Relaxed structures: I41/a CaMoO4(001) on P-421m AgYTe2(001)

2 cells of CaMoO4(001) on 1 of AgYTe2(001), with [1-10] along [100]; the film is strained by −3.3% and −3.3% in the plane and +2.8% along its normal. The learned potential PET-MAD placed the film on the substrate, for up to three pairs of terminations. DFT then relaxed up to 6 Å on each side of the interface, with the rest of the substrate held and the rest of the film rigid, and the same atoms of each slab alone.

The interface (10 Ag, 14 Ca, 14 Mo, 56 O, 20 Te and 10 Y atoms), relaxed in r2SCAN+rVV10:
124
Lattice="7.1244 0 0 0 7.1244 0 0 0 56" pbc="T T F"
Te 2.019 1.553 6.722
Te 5.11 5.587 6.721
Y 7.122 3.567 7.581
Ag 0.001 0.004 8.082
Ag 3.559 3.57 8.075
Y 3.564 0.001 8.886
Te 5.609 2.054 9.551
Te 1.514 5.077 9.552
Te 2.12 1.442 11.418
Te 5.004 5.682 11.418
Y 0 3.562 11.804
Ag 0 0 12.742
Ag 3.562 3.562 12.742
Y 3.562 0 13.679
Te 5.682 2.12 14.066
Te 1.442 5.004 14.066
Te 2.12 1.442 16.051
Te 5.004 5.682 16.051
Y 0 3.562 16.438
Ag 0 0 17.375
Ag 3.562 3.562 17.375
Y 3.562 0 18.313
Te 5.682 2.12 18.699
Te 1.442 5.004 18.699
Te 2.12 1.442 20.685
Te 5.004 5.682 20.685
Y 0 3.562 21.072
Ag 0 0 22.009
Ag 3.562 3.562 22.009
Y 3.562 0 22.946
Te 5.683 2.104 23.308
Te 1.442 5.019 23.309
Te 2.2 1.481 25.348
Te 4.929 5.646 25.35
Y 7.124 3.561 25.617
Ag 0.009 7.118 26.374
Ag 3.575 3.557 26.73
Y 3.56 0.002 27.73
Te 5.769 2.011 27.783
Te 1.372 5.1 27.779
O 2.3 0.509 29.736
O 4.812 6.616 29.74
O 5.476 3.868 30.049
O 1.625 3.254 30.053
Ca 5.363 1.718 30.883
Mo 1.855 1.787 30.913
Mo 5.254 5.334 30.913
Ca 1.748 5.404 30.881
O 0.317 1.388 31.729
O 6.794 5.728 31.728
O 3.306 2.063 31.918
O 3.805 5.059 31.921
O 5.017 0.268 32.764
O 5.699 3.254 32.796
O 1.412 3.867 32.798
O 2.095 6.853 32.763
Mo 3.556 7.12 33.737
Ca 7.118 7.12 33.733
Ca 3.556 3.558 33.763
Mo 7.118 3.559 33.801
O 3.259 1.422 34.74
O 0.325 2.095 34.744
O 6.791 5.021 34.748
O 3.858 5.694 34.737
O 5.646 0.343 35.669
O 5.033 3.211 35.662
O 2.084 3.905 35.669
O 1.471 6.773 35.662
Ca 1.773 1.777 36.658
Mo 5.336 1.778 36.656
Mo 1.774 5.34 36.656
Ca 5.335 5.339 36.658
O 6.77 2.092 37.645
O 3.208 5.654 37.645
O 3.903 1.478 37.65
O 0.34 5.04 37.65
O 1.426 0.31 38.577
O 2.123 3.257 38.571
O 4.988 3.872 38.577
O 5.685 6.819 38.571
Mo 3.555 3.56 39.566
Ca 7.118 3.559 39.563
Ca 3.555 7.121 39.563
Mo 7.117 7.122 39.566
O 6.815 1.43 40.561
O 3.865 2.124 40.553
O 3.253 4.992 40.561
O 0.302 5.686 40.553
O 2.084 0.343 41.482
O 1.471 3.211 41.475
O 5.646 3.905 41.482
O 5.033 6.773 41.475
Mo 1.774 1.778 42.469
Ca 5.335 1.777 42.471
Ca 1.773 5.339 42.471
Mo 5.336 5.34 42.469
O 0.34 1.478 43.463
O 3.208 2.092 43.458
O 3.903 5.04 43.463
O 6.77 5.654 43.458
O 4.995 0.321 44.412
O 5.676 3.245 44.408
O 1.433 3.883 44.412
O 2.114 6.807 44.408
Ca 3.554 3.56 45.399
Mo 7.117 3.56 45.385
Mo 3.555 7.122 45.385
Ca 7.116 7.122 45.399
O 3.257 1.45 46.355
O 0.293 2.107 46.352
O 6.819 5.012 46.355
O 3.855 5.669 46.352
O 5.629 0.285 47.344
O 5.045 3.273 47.34
O 2.067 3.847 47.344
O 1.483 6.835 47.34
Ca 1.768 1.78 48.232
Ca 5.33 5.342 48.232
Mo 5.331 1.779 48.28
Mo 1.769 5.341 48.28
O 3.896 1.557 49.261
O 6.763 2 49.265
O 0.334 5.119 49.261
O 3.201 5.563 49.265

The strained slab of I41/a CaMoO4(001) alone (14 Ca, 14 Mo and 56 O atoms), relaxed in r2SCAN+rVV10:
84
Lattice="7.1244 0 0 0 7.1244 0 0 0 33.6" pbc="T T F"
O 1.994 0.354 7.124
O 1.555 3.201 7.124
O 5.556 3.916 7.124
O 5.117 6.763 7.124
Mo 1.775 1.777 8.118
Ca 5.337 1.777 8.14
Ca 1.775 5.34 8.14
Mo 5.337 5.34 8.118
O 0.273 1.488 9.052
O 3.277 2.067 9.052
O 3.835 5.051 9.052
O 6.839 5.629 9.052
O 5.011 0.288 10.012
O 5.664 3.269 10.011
O 1.449 3.85 10.012
O 2.102 6.831 10.011
Ca 3.556 3.557 10.975
Mo 7.119 3.558 10.982
Mo 3.557 7.12 10.982
Ca 7.119 7.119 10.975
O 3.245 1.433 11.964
O 0.311 2.119 11.96
O 6.808 4.995 11.964
O 3.873 5.681 11.96
O 5.647 0.342 12.904
O 5.034 3.21 12.897
O 2.085 3.904 12.904
O 1.472 6.772 12.897
Ca 1.774 1.776 13.894
Mo 5.337 1.777 13.891
Mo 1.775 5.339 13.891
Ca 5.336 5.338 13.894
O 3.904 1.477 14.885
O 6.771 2.091 14.88
O 0.341 5.039 14.885
O 3.209 5.653 14.88
O 1.427 0.309 15.812
O 2.124 3.256 15.807
O 4.989 3.871 15.812
O 5.686 6.818 15.807
Mo 3.556 3.559 16.801
Ca 7.119 3.558 16.799
Ca 3.556 7.12 16.799
Mo 7.118 7.121 16.801
O 6.816 1.429 17.796
O 3.866 2.123 17.789
O 3.254 4.991 17.796
O 0.303 5.685 17.789
O 2.085 0.342 18.717
O 1.472 3.21 18.71
O 5.647 3.904 18.717
O 5.034 6.772 18.71
Mo 1.775 1.777 19.704
Ca 5.336 1.776 19.707
Ca 1.774 5.338 19.707
Mo 5.337 5.339 19.704
O 0.341 1.477 20.698
O 3.209 2.091 20.693
O 3.904 5.039 20.698
O 6.771 5.653 20.693
O 4.996 0.32 21.647
O 5.677 3.244 21.643
O 1.434 3.882 21.647
O 2.115 6.806 21.643
Ca 3.555 3.559 22.634
Mo 7.118 3.559 22.62
Mo 3.556 7.121 22.62
Ca 7.117 7.121 22.634
O 3.258 1.449 23.59
O 0.294 2.106 23.587
O 6.82 5.011 23.59
O 3.856 5.668 23.587
O 5.63 0.284 24.579
O 5.046 3.272 24.575
O 2.068 3.846 24.579
O 1.484 6.834 24.575
Ca 1.769 1.779 25.467
Mo 5.332 1.778 25.516
Mo 1.77 5.34 25.516
Ca 5.331 5.341 25.467
O 3.897 1.556 26.497
O 6.764 1.999 26.5
O 0.335 5.118 26.497
O 3.202 5.562 26.5
